Relaxed structures from a DFT study of the etch step (*Si)2(*SiH)Si(OH) + H2O(g) → (*Si)2Si(OH)2 + *SiH2 (H2O breaking the Si-Si dimer bond) on Si(100)-(2×1), with one OH and one H on each dimer, and every OH on the same side of the row

They can include metastable forms and reference structures, such as a clean host or a free molecule. Learned potentials proposed many of the starting structures, and made any amorphous part.

A slab (H26O5Si56), relaxed in r2SCAN+rVV10 with the first 32 atoms held:
87
Lattice="10.8715 0 0 0 10.8715 0 0 0 25" pbc="T T F"
H 0.806 0.806 6.005
H 6.239 0.804 6
H 1.912 1.912 6.005
H 7.35 1.914 6
H 3.524 3.524 6.005
H 8.957 3.522 6
H 4.63 4.63 6.005
H 10.068 4.632 6
H 0.804 6.239 6
H 6.242 6.242 6.005
H 7.348 7.348 6.005
H 1.914 7.35 6
H 3.522 8.957 6
H 8.959 8.959 6.005
H 4.632 10.068 6
H 10.066 10.066 6.005
Si 0 0 6.928
Si 5.436 0 6.928
Si 2.718 2.718 6.928
Si 8.154 2.718 6.928
Si 0 5.436 6.928
Si 5.436 5.436 6.928
Si 2.718 8.154 6.928
Si 8.154 8.154 6.928
Si 4.077 1.359 8.287
Si 9.513 1.359 8.287
Si 1.359 4.077 8.287
Si 6.795 4.077 8.287
Si 4.077 6.795 8.287
Si 9.513 6.795 8.287
Si 1.359 9.513 8.287
Si 6.795 9.513 8.287
Si 8.132 0.024 9.643
Si 5.459 2.702 9.643
Si 10.848 2.74 9.643
Si 8.171 5.411 9.643
Si 2.696 5.46 9.644
Si 0.027 8.134 9.642
Si 5.412 8.175 9.644
Si 2.736 10.846 9.643
Si 1.353 1.353 10.921
Si 4.08 4.085 10.926
Si 6.784 6.786 10.923
Si 9.52 9.518 10.918
Si 6.798 1.366 11.076
Si 9.509 4.075 11.078
Si 1.364 6.8 11.081
Si 4.071 9.507 11.079
Si 2.736 2.696 12.225
Si 8.179 8.128 12.215
Si 5.427 5.442 12.269
Si -0.001 10.87 12.258
Si 5.435 0.001 12.459
Si 8.158 2.716 12.486
Si 0.006 5.432 12.465
Si 2.725 8.147 12.496
Si 4.016 1.418 13.728
Si 1.435 3.989 13.68
Si 6.726 4.142 13.733
Si 9.457 6.856 13.725
Si 6.879 9.433 13.66
Si 1.294 9.582 13.736
Si 9.577 1.289 13.756
Si 4.129 6.717 13.786
Si 2.217 0.507 14.944
Si 0.511 2.231 14.948
Si 4.932 3.216 14.94
Si 7.656 5.94 14.932
Si 5.967 7.672 14.919
Si 10.37 8.654 14.941
Si 8.632 10.339 14.931
Si 3.178 4.888 14.976
H 2.587 0.142 16.345
H 5.305 2.841 16.341
H 8.006 5.593 16.346
H 10.72 8.29 16.347
O 0.056 2.694 16.478
O 2.59 5.145 16.494
O 5.598 8.179 16.482
O 8.012 10.64 16.454
H 6.131 8.918 16.8
H 0.624 3.361 16.882
H 8.547 0.317 17.036
H 3.261 5.489 17.13
H 4.989 6.901 17.573
O 4.609 6.108 17.999
H 5.347 5.508 18.135

A slab (H26O5Si56), relaxed in r2SCAN+rVV10 with the first 32 atoms held:
87
Lattice="10.8715 0 0 0 10.8715 0 0 0 25" pbc="T T F"
H 0.806 0.806 6.005
H 6.239 0.804 6
H 1.912 1.912 6.005
H 7.35 1.914 6
H 3.524 3.524 6.005
H 8.957 3.522 6
H 4.63 4.63 6.005
H 10.068 4.632 6
H 0.804 6.239 6
H 6.242 6.242 6.005
H 7.348 7.348 6.005
H 1.914 7.35 6
H 3.522 8.957 6
H 8.959 8.959 6.005
H 4.632 10.068 6
H 10.066 10.066 6.005
Si 0 0 6.928
Si 5.436 0 6.928
Si 2.718 2.718 6.928
Si 8.154 2.718 6.928
Si 0 5.436 6.928
Si 5.436 5.436 6.928
Si 2.718 8.154 6.928
Si 8.154 8.154 6.928
Si 4.077 1.359 8.287
Si 9.513 1.359 8.287
Si 1.359 4.077 8.287
Si 6.795 4.077 8.287
Si 4.077 6.795 8.287
Si 9.513 6.795 8.287
Si 1.359 9.513 8.287
Si 6.795 9.513 8.287
Si 8.131 0.024 9.641
Si 5.454 2.704 9.645
Si 10.849 2.74 9.644
Si 8.173 5.412 9.643
Si 2.696 5.458 9.645
Si 0.028 8.129 9.642
Si 5.412 8.176 9.644
Si 2.737 10.848 9.643
Si 1.358 1.358 10.922
Si 4.076 4.084 10.932
Si 6.786 6.787 10.921
Si 9.517 9.513 10.911
Si 6.795 1.366 11.073
Si 9.514 4.079 11.079
Si 1.363 6.793 11.084
Si 4.072 9.509 11.079
Si 2.723 2.709 12.241
Si 8.172 8.136 12.217
Si 0.003 10.863 12.242
Si 5.43 5.442 12.265
Si 5.437 0.002 12.46
Si 8.155 2.723 12.476
Si 0.01 5.426 12.48
Si 2.73 8.139 12.489
Si 9.573 1.283 13.726
Si 4.022 1.43 13.724
Si 1.442 4.001 13.729
Si 6.726 4.145 13.735
Si 9.448 6.858 13.72
Si 6.87 9.43 13.67
Si 1.293 9.571 13.722
Si 4.141 6.718 13.775
Si 2.233 0.487 14.926
Si 0.518 2.182 14.921
Si 7.64 5.957 14.932
Si 10.361 8.662 14.929
Si 8.628 10.352 14.923
Si 4.942 3.215 14.955
Si 3.218 4.908 15.003
Si 5.941 7.687 14.954
H 2.574 0.141 16.341
H 5.324 2.821 16.344
H 8.02 5.595 16.336
H 10.714 8.302 16.338
O 8.042 10.687 16.449
O 0.028 2.547 16.499
O 5.53 8.189 16.477
O 2.8 5.214 16.56
H 10.646 4.435 16.704
H 1.856 5.42 16.711
H 10.234 5.932 16.666
O 0.103 5.34 16.829
H 6.088 8.882 16.846
H 8.58 0.389 17.002
H 0.73 2.488 17.156

A slab (H26O5Si56), relaxed in r2SCAN+rVV10 with the first 32 atoms held:
87
Lattice="10.8715 0 0 0 10.8715 0 0 0 25" pbc="T T F"
H 0.806 0.806 6.005
H 6.239 0.804 6
H 1.912 1.912 6.005
H 7.35 1.914 6
H 3.524 3.524 6.005
H 8.957 3.522 6
H 4.63 4.63 6.005
H 10.068 4.632 6
H 0.804 6.239 6
H 6.242 6.242 6.005
H 7.348 7.348 6.005
H 1.914 7.35 6
H 3.522 8.957 6
H 8.959 8.959 6.005
H 4.632 10.068 6
H 10.066 10.066 6.005
Si 0 0 6.928
Si 5.436 0 6.928
Si 2.718 2.718 6.928
Si 8.154 2.718 6.928
Si 0 5.436 6.928
Si 5.436 5.436 6.928
Si 2.718 8.154 6.928
Si 8.154 8.154 6.928
Si 4.077 1.359 8.287
Si 9.513 1.359 8.287
Si 1.359 4.077 8.287
Si 6.795 4.077 8.287
Si 4.077 6.795 8.287
Si 9.513 6.795 8.287
Si 1.359 9.513 8.287
Si 6.795 9.513 8.287
Si 8.131 0.024 9.642
Si 5.453 2.704 9.645
Si 10.849 2.74 9.643
Si 8.174 5.411 9.642
Si 2.696 5.459 9.645
Si 0.029 8.129 9.641
Si 5.413 8.176 9.643
Si 2.737 10.85 9.644
Si 1.357 1.361 10.925
Si 4.076 4.085 10.934
Si 6.788 6.787 10.919
Si 9.518 9.512 10.91
Si 6.792 1.365 11.074
Si 9.514 4.077 11.078
Si 1.364 6.794 11.085
Si 4.073 9.509 11.078
Si 2.721 2.713 12.247
Si 8.174 8.133 12.216
Si 0.004 10.861 12.241
Si 5.435 5.443 12.263
Si 5.436 -0.001 12.463
Si 8.153 2.719 12.473
Si 0.009 5.425 12.478
Si 2.729 8.145 12.49
Si 9.568 1.276 13.721
Si 4.017 1.426 13.728
Si 1.444 4.012 13.738
Si 6.731 4.146 13.732
Si 9.449 6.855 13.719
Si 6.872 9.425 13.671
Si 1.291 9.573 13.728
Si 4.151 6.729 13.77
Si 2.221 0.495 14.935
Si 0.509 2.191 14.916
Si 4.937 3.218 14.942
Si 7.653 5.946 14.94
Si 10.369 8.649 14.934
Si 8.636 10.336 14.923
Si 3.23 4.939 14.999
Si 5.954 7.681 14.962
H 5.318 2.829 16.337
H 8.044 5.569 16.335
H 10.722 8.291 16.341
H 2.568 0.152 16.35
O 0.125 2.501 16.534
O 2.848 5.389 16.527
O 5.548 8.194 16.483
O 8.046 10.655 16.454
H 10.385 3.23 16.682
H 6.118 8.882 16.845
H 8.665 0.175 17.077
H 2.733 4.638 17.15
H 1.634 2.752 17.571
H 3.106 2.425 17.908
O 2.442 3.117 17.974

A slab (H26O5Si56), relaxed in r2SCAN+rVV10 with the first 32 atoms held:
87
Lattice="10.8715 0 0 0 10.8715 0 0 0 25" pbc="T T F"
H 0.806 0.806 6.005
H 6.239 0.804 6
H 1.912 1.912 6.005
H 7.35 1.914 6
H 3.524 3.524 6.005
H 8.957 3.522 6
H 4.63 4.63 6.005
H 10.068 4.632 6
H 0.804 6.239 6
H 6.242 6.242 6.005
H 7.348 7.348 6.005
H 1.914 7.35 6
H 3.522 8.957 6
H 8.959 8.959 6.005
H 4.632 10.068 6
H 10.066 10.066 6.005
Si 0 0 6.928
Si 5.436 0 6.928
Si 2.718 2.718 6.928
Si 8.154 2.718 6.928
Si 0 5.436 6.928
Si 5.436 5.436 6.928
Si 2.718 8.154 6.928
Si 8.154 8.154 6.928
Si 4.077 1.359 8.287
Si 9.513 1.359 8.287
Si 1.359 4.077 8.287
Si 6.795 4.077 8.287
Si 4.077 6.795 8.287
Si 9.513 6.795 8.287
Si 1.359 9.513 8.287
Si 6.795 9.513 8.287
Si 8.128 0.023 9.644
Si 5.453 2.693 9.643
Si 10.853 2.74 9.644
Si 8.183 5.413 9.641
Si 2.695 5.456 9.644
Si 0.019 8.128 9.643
Si 5.413 8.18 9.642
Si 2.739 10.857 9.646
Si 1.362 1.368 10.933
Si 4.067 4.067 10.924
Si 6.801 6.798 10.909
Si 9.507 9.509 10.919
Si 6.788 1.357 11.08
Si 9.521 4.078 11.08
Si 1.356 6.79 11.08
Si 4.079 9.521 11.077
Si 5.46 5.415 12.21
Si 8.154 8.147 12.245
Si 0.011 10.853 12.229
Si 2.719 2.719 12.278
Si 5.43 0.004 12.492
Si 8.158 2.714 12.463
Si 0.012 5.426 12.492
Si 2.719 8.157 12.461
Si 9.581 1.273 13.695
Si 6.728 4.133 13.713
Si 4.16 6.712 13.661
Si 9.448 6.86 13.725
Si 6.859 9.437 13.737
Si 1.299 9.579 13.725
Si 4.009 1.43 13.764
Si 1.434 4.013 13.787
Si 0.491 2.173 14.947
Si 7.649 5.932 14.923
Si 5.916 7.626 14.925
Si 10.376 8.654 14.932
Si 8.659 10.36 14.94
Si 2.216 0.487 14.969
Si 4.952 3.225 14.963
Si 3.267 4.959 14.951
H 8.012 5.56 16.328
H 10.738 8.293 16.337
H 2.549 0.087 16.366
H 5.376 2.889 16.35
O 5.305 7.941 16.447
O 0.013 2.455 16.538
O 2.902 5.498 16.494
O 8.152 10.748 16.478
H 10.302 3.21 16.667
H 3.419 6.262 16.779
H 8.773 0.386 17.008
H 5.815 8.534 17.006
H 1.789 2.649 17.435
O 2.742 2.803 17.404
H 2.824 3.766 17.444

A slab (H26O5Si56), relaxed in r2SCAN+rVV10 with the first 32 atoms held:
87
Lattice="10.8715 0 0 0 10.8715 0 0 0 25" pbc="T T F"
H 0.806 0.806 6.005
H 6.239 0.804 6
H 1.912 1.912 6.005
H 7.35 1.914 6
H 3.524 3.524 6.005
H 8.957 3.522 6
H 4.63 4.63 6.005
H 10.068 4.632 6
H 0.804 6.239 6
H 6.242 6.242 6.005
H 7.348 7.348 6.005
H 1.914 7.35 6
H 3.522 8.957 6
H 8.959 8.959 6.005
H 4.632 10.068 6
H 10.066 10.066 6.005
Si 0 0 6.928
Si 5.436 0 6.928
Si 2.718 2.718 6.928
Si 8.154 2.718 6.928
Si 0 5.436 6.928
Si 5.436 5.436 6.928
Si 2.718 8.154 6.928
Si 8.154 8.154 6.928
Si 4.077 1.359 8.287
Si 9.513 1.359 8.287
Si 1.359 4.077 8.287
Si 6.795 4.077 8.287
Si 4.077 6.795 8.287
Si 9.513 6.795 8.287
Si 1.359 9.513 8.287
Si 6.795 9.513 8.287
Si 8.131 0.024 9.642
Si 5.457 2.698 9.646
Si 10.87 2.732 9.643
Si 8.159 5.419 9.639
Si 2.694 5.461 9.646
Si 0.024 8.133 9.643
Si 5.419 8.158 9.643
Si 2.731 10.863 9.644
Si 4.075 4.081 10.927
Si 9.516 9.518 10.918
Si 1.384 1.38 10.966
Si 9.515 4.079 11.03
Si 6.77 6.766 10.957
Si 4.069 9.505 11.04
Si 6.796 1.361 11.079
Si 1.361 6.798 11.083
Si 8.157 8.142 12.225
Si 0.009 10.87 12.249
Si 2.762 2.749 12.306
Si 5.405 5.396 12.308
Si 8.187 2.733 12.44
Si 10.846 5.426 12.44
Si 5.416 10.847 12.435
Si 2.731 8.17 12.464
Si 9.568 1.286 13.723
Si 4.039 1.391 13.743
Si 1.372 4.013 13.721
Si 6.775 4.123 13.733
Si 9.446 6.864 13.71
Si 6.855 9.436 13.684
Si 1.297 9.579 13.728
Si 4.138 6.755 13.753
Si 2.221 0.494 14.945
Si 0.489 2.19 14.949
Si 7.665 5.945 14.937
Si 10.356 8.671 14.912
Si 8.636 10.345 14.916
Si 5.645 2.526 15.033
Si 2.629 5.488 15.041
Si 5.953 7.668 14.957
H 6.686 1.495 15.308
O 1.676 6.682 15.676
H 0.944 6.423 16.243
O 3.245 4.571 16.27
H 8.044 5.591 16.341
H 10.624 8.366 16.35
H 2.565 0.133 16.354
H 5.192 2.998 16.364
O 10.858 2.548 16.502
O 5.515 8.101 16.501
O 8.142 10.628 16.487
H 3.896 4.989 16.843
H 6.076 8.767 16.912
H 8.674 0.382 16.988
H 0.68 2.869 17.086

A slab (H26O5Si56), relaxed in r2SCAN+rVV10 with the first 32 atoms held:
87
Lattice="10.8715 0 0 0 10.8715 0 0 0 25" pbc="T T F"
H 0.806 0.806 6.005
H 6.239 0.804 6
H 1.912 1.912 6.005
H 7.35 1.914 6
H 3.524 3.524 6.005
H 8.957 3.522 6
H 4.63 4.63 6.005
H 10.068 4.632 6
H 0.804 6.239 6
H 6.242 6.242 6.005
H 7.348 7.348 6.005
H 1.914 7.35 6
H 3.522 8.957 6
H 8.959 8.959 6.005
H 4.632 10.068 6
H 10.066 10.066 6.005
Si 0 0 6.928
Si 5.436 0 6.928
Si 2.718 2.718 6.928
Si 8.154 2.718 6.928
Si 0 5.436 6.928
Si 5.436 5.436 6.928
Si 2.718 8.154 6.928
Si 8.154 8.154 6.928
Si 4.077 1.359 8.287
Si 9.513 1.359 8.287
Si 1.359 4.077 8.287
Si 6.795 4.077 8.287
Si 4.077 6.795 8.287
Si 9.513 6.795 8.287
Si 1.359 9.513 8.287
Si 6.795 9.513 8.287
Si 8.129 0.026 9.645
Si 5.458 2.699 9.646
Si 10.869 2.732 9.644
Si 8.16 5.417 9.639
Si 2.693 5.461 9.647
Si 0.023 8.135 9.641
Si 5.422 8.154 9.643
Si 2.73 10.864 9.641
Si 4.078 4.084 10.928
Si 9.515 9.517 10.918
Si 1.383 1.378 10.965
Si 9.513 4.076 11.035
Si 6.772 6.76 10.96
Si 4.073 9.507 11.032
Si 6.795 1.366 11.083
Si 1.355 6.799 11.081
Si 8.165 8.132 12.224
Si 10.87 0.007 12.251
Si 2.766 2.745 12.299
Si 5.402 5.399 12.317
Si 10.842 5.427 12.443
Si 5.417 10.845 12.432
Si 8.182 2.739 12.452
Si 2.728 8.179 12.45
Si 9.569 1.292 13.739
Si 4.036 1.386 13.743
Si 1.383 4.017 13.707
Si 4.129 6.776 13.745
Si 9.442 6.853 13.724
Si 6.863 9.432 13.67
Si 1.291 9.582 13.718
Si 6.764 4.126 13.755
Si 2.215 0.49 14.949
Si 10.366 8.655 14.914
Si 8.641 10.331 14.915
Si 0.509 2.205 14.954
Si 5.678 2.475 15.029
Si 2.688 5.445 15.034
Si 7.648 5.954 14.956
Si 5.941 7.688 14.957
H 6.728 1.422 15.145
O 1.549 6.341 15.835
O 3.662 4.658 16.106
H 10.678 8.36 16.345
H 2.564 0.122 16.356
H 5.319 2.808 16.428
H 8.035 5.599 16.357
H 1.865 7.064 16.386
O 5.488 8.187 16.475
O 8.107 10.568 16.483
O 0.192 2.578 16.551
H 10.597 3.405 16.705
H 3.253 4.005 16.683
H 6.071 8.846 16.869
H 8.73 0.119 17.082

A slab (H26O5Si56), relaxed in r2SCAN+rVV10 with the first 32 atoms held:
87
Lattice="10.8715 0 0 0 10.8715 0 0 0 25" pbc="T T F"
H 0.806 0.806 6.006
H 6.239 0.804 6
H 1.912 1.912 6.006
H 7.35 1.914 6
H 3.524 3.524 6.006
H 8.957 3.522 6
H 4.63 4.63 6.006
H 10.068 4.632 6
H 0.804 6.239 6
H 6.242 6.242 6.006
H 7.348 7.348 6.006
H 1.914 7.35 6
H 3.522 8.957 6
H 8.959 8.959 6.006
H 4.632 10.068 6
H 10.066 10.066 6.006
Si 0 0 6.928
Si 5.436 0 6.928
Si 2.718 2.718 6.928
Si 8.154 2.718 6.928
Si 0 5.436 6.928
Si 5.436 5.436 6.928
Si 2.718 8.154 6.928
Si 8.154 8.154 6.928
Si 4.077 1.359 8.287
Si 9.513 1.359 8.287
Si 1.359 4.077 8.287
Si 6.795 4.077 8.287
Si 4.077 6.795 8.287
Si 9.513 6.795 8.287
Si 1.359 9.513 8.287
Si 6.795 9.513 8.287
Si 8.132 0.023 9.642
Si 5.457 2.7 9.645
Si 10.869 2.733 9.643
Si 8.158 5.421 9.64
Si 2.692 5.462 9.647
Si 0.025 8.133 9.643
Si 5.42 8.157 9.644
Si 2.732 10.862 9.645
Si 4.076 4.085 10.926
Si 9.515 9.514 10.917
Si 1.383 1.38 10.963
Si 9.517 4.084 11.031
Si 6.771 6.768 10.96
Si 4.068 9.499 11.042
Si 6.796 1.362 11.075
Si 1.359 6.798 11.086
Si 8.164 8.137 12.229
Si 0.007 10.869 12.244
Si 2.759 2.752 12.299
Si 5.4 5.403 12.311
Si 8.19 2.733 12.435
Si 10.844 5.431 12.447
Si 5.422 10.841 12.429
Si 2.731 8.162 12.472
Si 9.572 1.287 13.716
Si 4.03 1.379 13.726
Si 1.378 4.017 13.718
Si 6.787 4.137 13.725
Si 9.446 6.864 13.727
Si 6.86 9.434 13.681
Si 1.292 9.58 13.726
Si 4.131 6.745 13.774
Si 2.211 0.5 14.944
Si 0.481 2.205 14.948
Si 10.356 8.67 14.921
Si 8.639 10.35 14.912
Si 5.632 2.538 14.995
Si 7.66 5.953 14.955
Si 5.946 7.679 14.961
Si 2.613 5.478 15.083
H 6.64 1.53 15.426
O 1.46 6.498 15.679
H 2.57 0.134 16.349
H 5.117 3.064 16.297
H 4.025 4.234 16.373
O 3.227 4.774 16.436
H 8.034 5.583 16.354
H 1.729 7.057 16.415
H 10.636 8.4 16.363
O 10.829 2.563 16.487
O 5.498 8.159 16.486
O 8.127 10.646 16.474
H 6.074 8.814 16.894
H 8.678 0.369 16.993
H 0.541 3.119 17.012
